Relaxed structures from a DFT study of an α-In2Se3-type monolayer of Ga2Se3; at -1% biaxial strain

They can include metastable forms, forms that only their symmetry keeps from distorting, and reference structures, such as a clean host or a free molecule. Many lattices were held, and may come from another functional.

A free-standing sheet (2 Ga and 3 Se atoms), relaxed in r2SCAN+rVV10:
5
Lattice="3.2375 -1.8692 0 3.2375 1.8692 0 0 0 21" pbc="T T F"
Se 5.18 0 7.499
Ga 0.863 0 8.722
Se 3.022 0 10.5
Ga 5.18 0 12.278
Se 0.863 0 13.501

A free-standing sheet (2 Ga and 3 Se atoms), relaxed in r2SCAN+rVV10:
5
Lattice="3.2375 -1.8692 0 3.2375 1.8692 0 0 0 21" pbc="T T F"
Se 0 0 7.295
Ga 2.158 0 8.445
Se 2.159 0 10.766
Ga 4.316 0 12.374
Se -0.001 0 13.62

A free-standing sheet (2 Ga and 3 Se atoms), relaxed in r2SCAN+rVV10:
5
Lattice="3.2375 -1.8692 0 3.2375 1.8692 0 0 0 21" pbc="T T F"
Se 2.59 0 7.34
Ga 4.748 0 8.487
Se 4.748 0 10.808
Ga 2.59 0 12.417
Se 0.432 0 13.66

A free-standing sheet (2 Ga and 3 Se atoms), relaxed in r2SCAN+rVV10:
5
Lattice="3.2375 -1.8692 0 3.2375 1.8692 0 0 0 21" pbc="T T F"
Se 2.542 -1.194 7.27
Ga 1.429 0.687 8.436
Se 2.452 0.329 10.5
Ga 4.868 -0.834 12.564
Se 3.816 1.012 13.73

A free-standing sheet (2 Ga and 3 Se atoms), relaxed in r2SCAN+rVV10 while held at one point of the path of reversal:
5
Lattice="3.2375 -1.8692 0 3.2375 1.8692 0 0 0 21" pbc="T T F"
Se 2.534 -1.226 7.278
Ga 1.419 0.646 8.445
Se 2.487 0.388 10.505
Ga 4.858 -0.829 12.567
Se 3.81 1.021 13.732

A free-standing sheet (2 Ga and 3 Se atoms), relaxed in r2SCAN:
5
Lattice="3.2521 -1.8776 0 3.2521 1.8776 0 0 0 21" pbc="T T F"
Se 5.203 0 7.5
Ga 0.867 0 8.716
Se 3.035 0 10.5
Ga 5.203 0 12.284
Se 0.867 0 13.5

A free-standing sheet (2 Ga and 3 Se atoms), relaxed in r2SCAN:
5
Lattice="3.2521 -1.8776 0 3.2521 1.8776 0 0 0 21" pbc="T T F"
Se 3.252 1.876 7.347
Ga 2.168 -0.001 8.49
Se 2.169 0 10.815
Ga 4.336 0.001 12.425
Se 3.252 -1.877 13.666

A free-standing sheet (2 Ga and 3 Se atoms), relaxed in r2SCAN:
5
Lattice="3.2521 -1.8776 0 3.2521 1.8776 0 0 0 21" pbc="T T F"
Se 6.446 0 7.298
Ga 2.109 0 8.442
Se 2.177 0 10.766
Ga 4.393 0 12.377
Se 0.052 0 13.617

A free-standing sheet (2 Ga and 3 Se atoms), relaxed in r2SCAN:
5
Lattice="3.2521 -1.8776 0 3.2521 1.8776 0 0 0 21" pbc="T T F"
Se 2.602 0 7.342
Ga 4.77 0 8.484
Se 4.77 0 10.809
Ga 2.602 0 12.42
Se 0.434 0 13.658

A free-standing sheet (2 Ga and 3 Se atoms), relaxed in r2SCAN:
5
Lattice="3.2521 -1.8776 0 3.2521 1.8776 0 0 0 21" pbc="T T F"
Se 2.564 -1.192 7.266
Ga 1.445 0.697 8.424
Se 2.447 0.34 10.5
Ga 4.889 -0.849 12.576
Se 3.831 1.004 13.734

A free-standing sheet (2 Ga and 3 Se atoms), relaxed in r2SCAN while held at one point of the path of reversal:
5
Lattice="3.2521 -1.8776 0 3.2521 1.8776 0 0 0 21" pbc="T T F"
Se 2.573 -1.195 7.269
Ga 1.453 0.688 8.428
Se 2.477 0.4 10.506
Ga 4.862 -0.876 12.583
Se 3.811 0.983 13.74

A free-standing sheet (2 Ga and 3 Se atoms), relaxed in PBEsol:
5
Lattice="3.2331 -1.8666 0 3.2331 1.8666 0 0 0 21" pbc="T T F"
Se 5.173 0 7.498
Ga 0.862 0 8.734
Se 3.018 0 10.5
Ga 5.173 0 12.266
Se 0.862 0 13.502

A free-standing sheet (2 Ga and 3 Se atoms), relaxed in PBEsol:
5
Lattice="3.2331 -1.8666 0 3.2331 1.8666 0 0 0 21" pbc="T T F"
Se 0 0 7.285
Ga 2.155 0 8.448
Se 2.155 0 10.78
Ga 4.311 0 12.366
Se 0 0 13.621

A free-standing sheet (2 Ga and 3 Se atoms), relaxed in PBEsol:
5
Lattice="3.2331 -1.8666 0 3.2331 1.8666 0 0 0 21" pbc="T T F"
Se 2.586 0 7.334
Ga 4.742 0 8.495
Se 4.742 0 10.826
Ga 2.586 0 12.413
Se 0.431 0 13.666

A free-standing sheet (2 Ga and 3 Se atoms), relaxed in PBEsol:
5
Lattice="3.2331 -1.8666 0 3.2331 1.8666 0 0 0 21" pbc="T T F"
Se 5.385 0.14 7.427
Ga 1.051 0.088 8.641
Se 2.614 0.233 10.5
Ga 5.191 -0.208 12.359
Se 0.847 -0.254 13.573

A free-standing sheet (2 Ga and 3 Se atoms), relaxed in PBEsol while held at one point of the path of reversal:
5
Lattice="3.2331 -1.8666 0 3.2331 1.8666 0 0 0 21" pbc="T T F"
Se 5.381 0.121 7.432
Ga 1.049 0.051 8.655
Se 2.656 0.299 10.494
Ga 5.165 -0.218 12.369
Se 0.837 -0.253 13.575

A free-standing sheet (2 Ga and 3 Se atoms), relaxed in LDA:
5
Lattice="3.2028 -1.8491 0 3.2028 1.8491 0 0 0 21" pbc="T T F"
Se 5.124 0 7.509
Ga 0.854 0 8.748
Se 2.989 0 10.5
Ga 5.124 0 12.252
Se 0.854 0 13.491

A free-standing sheet (2 Ga and 3 Se atoms), relaxed in LDA:
5
Lattice="3.2028 -1.8491 0 3.2028 1.8491 0 0 0 21" pbc="T T F"
Se 0.001 0 7.308
Ga 2.136 0 8.462
Se 2.136 0 10.777
Ga 4.269 0 12.352
Se 6.404 0 13.601

A free-standing sheet (2 Ga and 3 Se atoms), relaxed in LDA:
5
Lattice="3.2028 -1.8491 0 3.2028 1.8491 0 0 0 21" pbc="T T F"
Se 2.562 0 7.356
Ga 4.697 0 8.508
Se 4.697 0 10.822
Ga 2.562 0 12.398
Se 0.427 0 13.644

A free-standing sheet (2 Ga and 3 Se atoms), relaxed in LDA:
5
Lattice="3.2028 -1.8491 0 3.2028 1.8491 0 0 0 21" pbc="T T F"
Se 5.292 0.082 7.465
Ga 1.004 0.026 8.677
Se 2.608 0.22 10.5
Ga 5.177 -0.143 12.323
Se 0.866 -0.186 13.535

A free-standing sheet (2 Ga and 3 Se atoms), relaxed in LDA while held at one point of the path of reversal:
5
Lattice="3.2028 -1.8491 0 3.2028 1.8491 0 0 0 21" pbc="T T F"
Se 5.3 0.086 7.465
Ga 1.013 0.022 8.682
Se 2.63 0.262 10.499
Ga 5.151 -0.166 12.337
Se 0.853 -0.203 13.542
